Relaxed structures: I41/amd Sn(100) on Im-3m Ta(110)

5 cells of Sn(100) on 12 of Ta(110), with [010] along [1-1-1]; the film is strained by +1.3% and −2.2% in the plane and +0.8% along its normal. The learned potential PET-MAD placed the film on the substrate, for up to three pairs of terminations. DFT then relaxed up to 6 Å on each side of the interface, with the rest of the substrate held and the rest of the film rigid, and the same atoms of each slab alone.

The interface (Sn40Ta60), relaxed in r2SCAN+rVV10:
100
Lattice="5.7054 0 0 0 16.1374 0 0 0 33.6" pbc="T T F"
Ta 1.902 2.687 6.568
Ta 4.755 2.687 6.568
Ta 0.951 5.377 6.568
Ta 3.804 5.377 6.568
Ta 0.001 8.066 6.568
Ta 2.853 8.066 6.568
Ta 1.902 10.756 6.568
Ta 4.755 10.756 6.568
Ta 0.951 13.445 6.568
Ta 3.804 13.445 6.568
Ta 0.001 16.135 6.568
Ta 2.853 16.135 6.568
Ta 0.951 1.344 8.774
Ta 3.804 1.344 8.774
Ta 0 4.034 8.774
Ta 2.853 4.034 8.774
Ta 1.902 6.723 8.774
Ta 4.755 6.723 8.774
Ta 0.951 9.413 8.774
Ta 3.804 9.413 8.774
Ta 0 12.102 8.774
Ta 2.853 12.102 8.774
Ta 1.902 14.792 8.774
Ta 4.755 14.792 8.774
Ta 0 0 11.138
Ta 2.853 0 11.138
Ta 1.902 2.69 11.138
Ta 4.755 2.69 11.138
Ta 0.951 5.379 11.138
Ta 3.804 5.379 11.138
Ta 0 8.069 11.138
Ta 2.853 8.069 11.138
Ta 1.902 10.758 11.138
Ta 4.755 10.758 11.138
Ta 0.951 13.448 11.138
Ta 3.804 13.448 11.138
Ta 1.005 9.41 13.418
Ta 3.857 9.417 13.412
Ta 0 12.097 13.417
Ta 2.853 12.107 13.416
Ta 1.849 14.794 13.418
Ta 4.703 14.787 13.412
Ta 0.893 1.353 13.489
Ta 3.743 1.35 13.472
Ta 0.003 4.036 13.515
Ta 2.849 4.03 13.515
Ta 1.96 6.714 13.489
Ta 4.815 6.716 13.471
Ta 0.212 8.144 15.75
Ta 3.071 8.182 15.698
Ta 1.903 10.777 15.718
Ta 0.951 13.427 15.716
Ta 5.486 16.024 15.7
Ta 4.65 2.648 15.812
Ta 3.909 5.421 15.811
Ta 4.778 10.79 15.774
Ta 3.784 13.41 15.773
Ta 2.64 16.054 15.753
Ta 1.8 2.652 15.878
Ta 1.052 5.407 15.877
Sn 3.567 1.203 18.14
Sn 5.018 6.837 18.144
Sn 0.739 0.799 18.16
Sn 0.036 3.793 18.193
Sn 2.839 4.248 18.187
Sn 2.139 7.241 18.154
Sn 0.332 9.869 18.176
Sn 3.142 11.108 18.195
Sn 5.424 13.058 18.19
Sn 2.527 14.309 18.177
Sn 3.007 1.698 21.026
Sn 5.569 6.33 21.029
Sn 2.779 8.203 21.031
Sn 0.088 15.96 21.034
Sn 0.089 3.084 21.068
Sn 2.784 4.941 21.065
Sn 5.685 9.514 21.055
Sn 2.861 11.455 21.071
Sn 0.005 12.712 21.069
Sn 2.889 14.654 21.054
Sn 0.007 0.215 24.034
Sn 2.861 1.351 24.033
Sn 0.007 3.442 24.034
Sn 2.861 4.579 24.033
Sn 0.007 6.67 24.034
Sn 2.861 7.806 24.033
Sn 0.007 9.897 24.034
Sn 2.861 11.034 24.033
Sn 0.007 13.125 24.034
Sn 2.861 14.261 24.033
Sn 2.86 1.774 26.985
Sn 0.008 3.047 26.988
Sn 2.86 5.002 26.985
Sn 0.008 6.275 26.988
Sn 2.86 8.229 26.985
Sn 0.008 9.502 26.988
Sn 2.86 11.457 26.985
Sn 0.008 12.73 26.988
Sn 2.86 14.684 26.985
Sn 0.008 15.957 26.988

The strained slab of I41/amd Sn(100) alone (Sn40), relaxed in r2SCAN+rVV10:
40
Lattice="5.7054 0 0 0 16.1374 0 0 0 22.4" pbc="T T F"
Sn 2.863 1.7 6.785
Sn 0.011 3.078 6.789
Sn 2.863 4.927 6.785
Sn 0.01 6.305 6.789
Sn 2.863 8.155 6.786
Sn 0.01 9.533 6.789
Sn 2.863 11.382 6.785
Sn 0.01 12.76 6.789
Sn 2.863 14.61 6.785
Sn 0.011 15.988 6.789
Sn 2.862 1.71 9.707
Sn 0.009 3.068 9.71
Sn 2.862 4.938 9.706
Sn 0.009 6.296 9.71
Sn 2.862 8.165 9.707
Sn 0.009 9.523 9.71
Sn 2.862 11.393 9.706
Sn 0.009 12.751 9.71
Sn 2.862 14.62 9.707
Sn 0.009 15.978 9.71
Sn 0.012 0.208 12.678
Sn 2.865 1.345 12.677
Sn 0.012 3.436 12.678
Sn 2.865 4.572 12.677
Sn 0.012 6.663 12.678
Sn 2.865 7.8 12.677
Sn 0.012 9.891 12.678
Sn 2.865 11.027 12.677
Sn 0.012 13.118 12.678
Sn 2.865 14.255 12.677
Sn 2.864 1.768 15.629
Sn 0.013 3.041 15.632
Sn 2.864 4.995 15.629
Sn 0.013 6.268 15.632
Sn 2.864 8.223 15.629
Sn 0.013 9.496 15.632
Sn 2.864 11.45 15.629
Sn 0.013 12.723 15.632
Sn 2.864 14.678 15.629
Sn 0.013 15.951 15.632
